Relaxed structures from a DFT study of tricarbonyl(1,3-cyclohexadiene)ruthenium adsorbed on W(110), with half a layer of O in threefold hollows (2×1)

They can include metastable forms and reference structures, such as a clean host or a free molecule. Learned potentials proposed many of the starting structures, and made any amorphous part.

A slab (C9H8O11RuW64), relaxed in r2SCAN+rVV10 with the first 32 atoms held:
93
Lattice="10.9511 0 0 -3.6504 10.3248 0 0 0 29" pbc="T T F"
W 0.913 1.291 5
W 3.65 1.291 5
W 6.388 1.291 5
W 9.126 1.291 5
W 0 3.872 5
W 2.738 3.872 5
W 5.476 3.872 5
W 8.213 3.872 5
W -0.913 6.453 5
W 1.825 6.453 5
W 4.563 6.453 5
W 7.301 6.453 5
W -1.825 9.034 5
W 0.913 9.034 5
W 3.65 9.034 5
W 6.388 9.034 5
W 0 0 7.235
W 2.738 0 7.235
W 5.476 0 7.235
W 8.213 0 7.235
W -0.913 2.581 7.235
W 1.825 2.581 7.235
W 4.563 2.581 7.235
W 7.301 2.581 7.235
W -1.825 5.162 7.235
W 0.913 5.162 7.235
W 3.65 5.162 7.235
W 6.388 5.162 7.235
W -2.738 7.744 7.235
W 0 7.744 7.235
W 2.738 7.744 7.235
W 5.476 7.744 7.235
W 0.908 1.293 9.511
W 3.635 1.3 9.455
W 6.366 1.301 9.501
W 9.12 1.295 9.473
W -0.007 3.88 9.485
W 2.733 3.881 9.498
W 5.464 3.907 9.501
W 8.203 3.883 9.451
W -0.917 6.458 9.491
W 1.82 6.459 9.454
W 4.559 6.476 9.492
W 7.284 6.472 9.452
W -1.844 9.031 9.475
W 0.896 9.044 9.467
W 3.634 9.045 9.481
W 6.374 9.058 9.459
W 9.02 5.213 11.647
W 2.658 7.822 11.649
W 8.145 7.838 11.643
W 10.888 0.038 11.709
W 5.423 0.113 11.703
W 1.763 2.53 11.728
W 4.445 2.643 11.741
W 7.252 2.623 11.657
W 9.907 2.645 11.721
W 0.885 5.138 11.699
W 6.391 5.155 11.695
W 0.044 7.709 11.704
W 5.483 7.723 11.692
W -0.852 10.29 11.707
W 4.565 10.31 11.729
W 3.514 5.248 11.753
O -0.521 6.064 12.828
O 6.846 0.944 12.868
O 9.524 1.038 12.879
O 5.997 3.537 12.9
O 0.403 3.562 12.877
O 5.097 6.144 12.879
O -1.344 8.558 12.852
O 4.078 8.642 12.864
C 1.534 0.67 13.25
C 3.316 3.484 13.299
O 3.1 4.637 13.789
O -3.051 10.32 13.767
Ru 3.056 1.655 14.174
H 1.217 9.681 14.431
H 5.915 1.682 14.616
C 4.436 0.124 15.066
C 5.032 1.418 15.178
C 1.659 2.404 15.214
H -1.046 9.406 15.443
C -0.463 10.284 15.704
O 0.822 2.833 15.857
H 4.627 3.392 15.894
C 4.313 2.354 15.951
C 2.968 0.539 17.081
C 3.656 1.908 17.237
H 1.898 0.616 17.279
H 2.949 2.664 17.581
H -0.289 10.151 17.814
H 4.442 1.859 17.999

A slab (C9H8O11RuW64), relaxed in r2SCAN+rVV10 with the first 32 atoms held:
93
Lattice="10.9511 0 0 -3.6504 10.3248 0 0 0 29" pbc="T T F"
W 0.913 1.291 5
W 3.65 1.291 5
W 6.388 1.291 5
W 9.126 1.291 5
W 0 3.872 5
W 2.738 3.872 5
W 5.476 3.872 5
W 8.213 3.872 5
W -0.913 6.453 5
W 1.825 6.453 5
W 4.563 6.453 5
W 7.301 6.453 5
W -1.825 9.034 5
W 0.913 9.034 5
W 3.65 9.034 5
W 6.388 9.034 5
W 0 0 7.235
W 2.738 0 7.235
W 5.476 0 7.235
W 8.213 0 7.235
W -0.913 2.581 7.235
W 1.825 2.581 7.235
W 4.563 2.581 7.235
W 7.301 2.581 7.235
W -1.825 5.162 7.235
W 0.913 5.162 7.235
W 3.65 5.162 7.235
W 6.388 5.162 7.235
W -2.738 7.744 7.235
W 0 7.744 7.235
W 2.738 7.744 7.235
W 5.476 7.744 7.235
W 3.625 1.29 9.431
W 2.728 3.895 9.444
W 1.812 6.468 9.449
W 0.891 9.033 9.43
W 0.895 1.319 9.504
W 6.37 1.278 9.461
W 9.117 1.295 9.508
W -0.011 3.894 9.516
W 5.475 3.868 9.497
W 8.211 3.865 9.49
W -0.908 6.474 9.479
W 4.568 6.455 9.501
W 7.292 6.45 9.469
W -1.849 9.05 9.501
W 3.633 9.032 9.48
W 6.365 9.049 9.481
W 5.368 0.068 11.61
W 4.459 2.667 11.618
W 2.663 7.843 11.637
W 1.839 2.556 11.677
W 0.937 5.136 11.691
W 9.06 5.235 11.677
W 3.584 5.255 11.655
W 0.025 7.703 11.695
W 5.497 7.701 11.724
W 8.155 7.822 11.655
W -0.888 10.295 11.691
W 10.883 0.03 11.75
W 7.267 2.52 11.752
W 9.922 2.638 11.84
W 6.433 5.155 11.767
W 4.571 10.306 11.79
O 6.668 0.826 12.887
O 1.492 0.964 12.869
O 0.58 3.539 12.896
O 5.779 3.452 12.859
O -0.399 6.09 12.88
O 4.988 6.062 12.882
O -1.384 8.63 12.854
O 4.095 8.573 12.891
C 8.461 3.64 13.211
C 9.55 0.537 13.468
O 7.956 4.88 13.454
O 6.802 10.068 13.869
Ru 8.843 2.153 14.469
H 6.109 2.523 15.025
H 7.047 0.166 15.218
C -0.458 2.608 15.21
C 6.963 2.32 15.66
O 0.517 2.879 15.748
C 7.505 0.99 15.751
H 7.459 4.371 15.941
C 7.725 3.354 16.206
H 5.621 10.252 16.322
C 8.739 0.868 16.411
C 8.559 3.17 17.443
H 9.4 3.865 17.424
C 9.05 1.72 17.613
H 10.121 1.697 17.82
H 7.947 3.467 18.303
H 8.562 1.252 18.476

A slab (C9H8O11RuW64), relaxed in r2SCAN+rVV10 with the first 32 atoms held:
93
Lattice="10.9511 0 0 -3.6504 10.3248 0 0 0 29" pbc="T T F"
W 0.913 1.291 5
W 3.65 1.291 5
W 6.388 1.291 5
W 9.126 1.291 5
W 0 3.872 5
W 2.738 3.872 5
W 5.476 3.872 5
W 8.213 3.872 5
W -0.913 6.453 5
W 1.825 6.453 5
W 4.563 6.453 5
W 7.301 6.453 5
W -1.825 9.034 5
W 0.913 9.034 5
W 3.65 9.034 5
W 6.388 9.034 5
W 0 0 7.235
W 2.738 0 7.235
W 5.476 0 7.235
W 8.213 0 7.235
W -0.913 2.581 7.235
W 1.825 2.581 7.235
W 4.563 2.581 7.235
W 7.301 2.581 7.235
W -1.825 5.162 7.235
W 0.913 5.162 7.235
W 3.65 5.162 7.235
W 6.388 5.162 7.235
W -2.738 7.744 7.235
W 0 7.744 7.235
W 2.738 7.744 7.235
W 5.476 7.744 7.235
W 9.101 1.304 9.438
W 8.199 3.871 9.436
W 7.295 6.464 9.438
W 6.375 9.055 9.434
W 0.896 1.293 9.478
W 3.625 1.308 9.475
W 6.358 1.312 9.514
W -0.003 3.873 9.506
W 2.712 3.881 9.493
W 5.458 3.891 9.515
W -0.909 6.444 9.485
W 1.826 6.449 9.51
W 4.567 6.505 9.464
W -1.833 9.038 9.479
W 0.921 9.033 9.481
W 3.646 9.053 9.498
W 10.852 0.084 11.624
W 9.94 2.663 11.64
W 9.043 5.223 11.624
W 8.107 7.827 11.631
W 5.373 0.113 11.673
W 7.301 2.55 11.707
W 6.433 5.119 11.676
W 3.613 5.309 11.674
W -0.051 7.688 11.664
W 5.499 7.731 11.666
W -0.921 10.274 11.688
W 4.573 10.29 11.689
W 1.801 2.533 11.762
W 4.461 2.614 11.763
W 0.981 5.127 11.909
W 2.614 7.811 11.91
O 1.315 0.822 12.85
O -0.578 6.075 12.845
O -1.414 8.639 12.83
O 6.842 0.899 12.867
O 0.316 3.377 12.926
O 5.956 3.484 12.899
O 5.2 6.12 12.855
O 4.259 8.699 12.92
C 2.998 4.111 13.235
O 3.129 2.836 13.516
C 1.585 8.451 13.508
Ru 2.494 5.716 14.267
O 1.07 8.985 14.418
H 4.771 7.323 14.939
H 5.083 4.788 14.998
C 0.757 5.53 14.957
O -0.21 5.331 15.544
C 4.253 5.271 15.498
C 4.088 6.68 15.477
H 3.144 3.476 15.894
H 2.641 8.201 15.866
C 3.152 4.549 16.049
C 2.885 7.161 16.041
C 2.499 5.035 17.318
C 2.314 6.558 17.295
H 1.259 6.824 17.379
H 1.543 4.529 17.459
H 3.134 4.73 18.159
H 2.813 7.025 18.152

A slab (O8W64), relaxed in r2SCAN+rVV10 with the first 32 atoms held:
72
Lattice="10.9511 0 0 -3.6504 10.3248 0 0 0 25" pbc="T T F"
W 0.913 1.291 5
W 3.65 1.291 5
W 6.388 1.291 5
W 9.126 1.291 5
W 0 3.872 5
W 2.738 3.872 5
W 5.476 3.872 5
W 8.213 3.872 5
W -0.913 6.453 5
W 1.825 6.453 5
W 4.563 6.453 5
W 7.301 6.453 5
W -1.825 9.034 5
W 0.913 9.034 5
W 3.65 9.034 5
W 6.388 9.034 5
W 0 0 7.235
W 2.738 0 7.235
W 5.476 0 7.235
W 8.213 0 7.235
W -0.913 2.581 7.235
W 1.825 2.581 7.235
W 4.563 2.581 7.235
W 7.301 2.581 7.235
W -1.825 5.162 7.235
W 0.913 5.162 7.235
W 3.65 5.162 7.235
W 6.388 5.162 7.235
W -2.738 7.744 7.235
W 0 7.744 7.235
W 2.738 7.744 7.235
W 5.476 7.744 7.235
W 0.897 1.306 9.488
W 3.633 1.303 9.45
W 6.377 1.298 9.498
W 9.109 1.302 9.479
W -0.023 3.895 9.493
W 2.716 3.886 9.476
W 5.465 3.885 9.498
W 8.202 3.88 9.467
W -0.921 6.464 9.506
W 1.802 6.47 9.462
W 4.548 6.46 9.5
W 7.288 6.462 9.464
W -1.825 9.038 9.48
W 3.633 9.042 9.49
W 6.368 9.033 9.464
W 0.894 9.051 9.467
W 10.904 0.015 11.605
W 1.834 2.554 11.64
W 2.708 0.011 11.693
W 5.385 0.108 11.659
W 7.26 2.601 11.688
W 9.95 2.625 11.727
W 4.449 2.659 11.675
W 0.922 5.154 11.711
W 6.402 5.151 11.721
W 9.034 5.206 11.669
W 3.556 5.275 11.674
W 0.019 7.734 11.722
W 5.487 7.717 11.716
W 2.643 7.844 11.653
W 8.126 7.838 11.672
W 4.561 10.312 11.732
O 9.695 0.918 12.895
O 6.817 0.952 12.856
O 0.517 3.482 12.856
O 5.865 3.512 12.863
O -0.508 6.071 12.852
O 4.983 6.072 12.87
O 4.096 8.636 12.868
O -1.404 8.698 12.863

A slab (C9H8O11RuW64), relaxed in rev-vdW-DF2 with the first 32 atoms held:
93
Lattice="10.9873 0 0 -3.6624 10.3589 0 0 0 29.0957" pbc="T T F"
W 0.916 1.295 5.017
W 3.662 1.295 5.017
W 6.409 1.295 5.017
W 9.156 1.295 5.017
W 0 3.885 5.017
W 2.747 3.885 5.017
W 5.494 3.885 5.017
W 8.24 3.885 5.017
W -0.916 6.474 5.017
W 1.831 6.474 5.017
W 4.578 6.474 5.017
W 7.325 6.474 5.017
W -1.831 9.064 5.017
W 0.916 9.064 5.017
W 3.662 9.064 5.017
W 6.409 9.064 5.017
W 0 0 7.259
W 2.747 0 7.259
W 5.494 0 7.259
W 8.24 0 7.259
W -0.916 2.59 7.259
W 1.831 2.59 7.259
W 4.578 2.59 7.259
W 7.325 2.59 7.259
W -1.831 5.179 7.259
W 0.916 5.179 7.259
W 3.662 5.179 7.259
W 6.409 5.179 7.259
W -2.747 7.77 7.259
W 0 7.77 7.259
W 2.747 7.77 7.259
W 5.494 7.77 7.259
W 0.911 1.298 9.54
W 3.644 1.306 9.484
W 6.386 1.306 9.529
W 9.15 1.302 9.503
W -0.008 3.891 9.516
W 2.743 3.895 9.53
W 5.481 3.919 9.529
W 8.228 3.898 9.479
W -0.921 6.481 9.522
W 1.825 6.481 9.484
W 4.571 6.498 9.521
W 7.306 6.495 9.48
W -1.851 9.063 9.505
W 0.897 9.075 9.495
W 3.645 9.075 9.51
W 6.392 9.09 9.487
W 10.921 0.041 11.745
W 5.434 0.117 11.731
W 7.267 2.633 11.69
W 0.877 5.157 11.729
W 6.401 5.177 11.728
W 9.039 5.235 11.684
W 0.037 7.74 11.736
W 5.496 7.755 11.726
W 2.663 7.857 11.688
W 8.167 7.869 11.677
W -0.857 10.331 11.745
W 1.763 2.541 11.771
W 4.455 2.655 11.78
W 9.928 2.662 11.757
W 3.516 5.275 11.792
W 4.573 10.352 11.761
O 6.862 0.951 12.909
O 9.554 1.044 12.922
O 0.4 3.575 12.923
O 6.009 3.554 12.943
O -0.525 6.089 12.872
O 5.114 6.173 12.925
O -1.35 8.596 12.896
O 4.092 8.677 12.909
C 1.531 0.685 13.297
C 3.313 3.497 13.343
O 3.114 4.662 13.834
O -3.069 10.355 13.812
Ru 3.05 1.672 14.23
H 1.156 9.691 14.498
H 5.928 1.647 14.66
C 4.408 0.12 15.135
C 5.033 1.407 15.23
C 1.653 2.436 15.274
H -1.114 9.472 15.545
C -0.503 10.345 15.792
O 0.813 2.874 15.922
H 4.67 3.408 15.927
C 4.336 2.369 16.001
C 2.969 0.586 17.168
C 3.679 1.951 17.3
H 1.895 0.678 17.388
H 2.98 2.729 17.64
H -0.293 10.229 17.908
H 4.473 1.902 18.065

A slab (C9H8O11RuW64), relaxed in vdW-DF2 with the first 32 atoms held:
93
Lattice="11.2424 0 0 -3.7475 10.5994 0 0 0 29.7714" pbc="T T F"
W 0.937 1.325 5.133
W 3.747 1.325 5.133
W 6.558 1.325 5.133
W 9.369 1.325 5.133
W 0 3.975 5.133
W 2.811 3.975 5.133
W 5.622 3.975 5.133
W 8.431 3.975 5.133
W -0.937 6.625 5.133
W 1.873 6.625 5.133
W 4.684 6.625 5.133
W 7.495 6.625 5.133
W -1.874 9.274 5.133
W 0.937 9.274 5.133
W 3.747 9.274 5.133
W 6.558 9.274 5.133
W 0 0 7.428
W 2.811 0 7.428
W 5.622 0 7.428
W 8.431 0 7.428
W -0.937 2.65 7.428
W 1.873 2.65 7.428
W 4.684 2.65 7.428
W 7.495 2.65 7.428
W -1.874 5.299 7.428
W 0.937 5.299 7.428
W 3.747 5.299 7.428
W 6.558 5.299 7.428
W -2.811 7.95 7.428
W 0 7.95 7.428
W 2.811 7.95 7.428
W 5.622 7.95 7.428
W 3.731 1.334 9.698
W 6.537 1.337 9.747
W 9.361 1.335 9.727
W -0.009 3.986 9.737
W 8.419 3.989 9.7
W -0.942 6.631 9.745
W 1.867 6.631 9.702
W 4.678 6.649 9.749
W 7.475 6.648 9.704
W -1.894 9.273 9.73
W 0.916 9.287 9.717
W 3.731 9.286 9.735
W 6.539 9.303 9.708
W 0.933 1.326 9.774
W 2.808 3.989 9.763
W 5.609 4.009 9.761
W 8.344 8.063 11.948
W 11.168 0.028 12.017
W 5.535 0.132 11.981
W 1.822 2.598 12.02
W 7.443 2.692 11.96
W 10.145 2.732 12.023
W 0.912 5.277 12
W 6.57 5.294 12.009
W 9.239 5.348 11.959
W 0.048 7.915 12.011
W 5.641 7.936 12.005
W 2.715 8.023 11.964
W -0.891 10.589 12.037
W 4.688 10.582 12.043
W 4.542 2.699 12.063
W 3.58 5.43 12.073
O -0.539 6.217 13.149
O 7.005 0.96 13.184
O 9.79 1.061 13.209
O 0.433 3.639 13.189
O 6.146 3.632 13.221
O 5.253 6.325 13.209
O -1.382 8.773 13.177
O 4.174 8.873 13.188
C 1.658 0.663 13.727
C 3.446 3.499 13.737
O 0.652 0.04 14.16
O 3.294 4.688 14.165
Ru 3.093 1.731 14.699
H 1.032 9.897 15.043
H 6.005 1.519 15.079
C 4.468 0.078 15.725
C 5.166 1.351 15.737
C 1.721 2.555 15.802
O 0.889 3.034 16.437
H 5.052 3.366 16.438
H -1.052 9.666 16.352
C 4.648 2.365 16.546
C -0.423 10.537 16.505
C 3.151 0.694 17.812
C 3.929 2.049 17.849
H 2.09 0.85 18.017
H 3.264 2.87 18.122
H 3.516 0.04 18.614
H 4.696 2.011 18.632
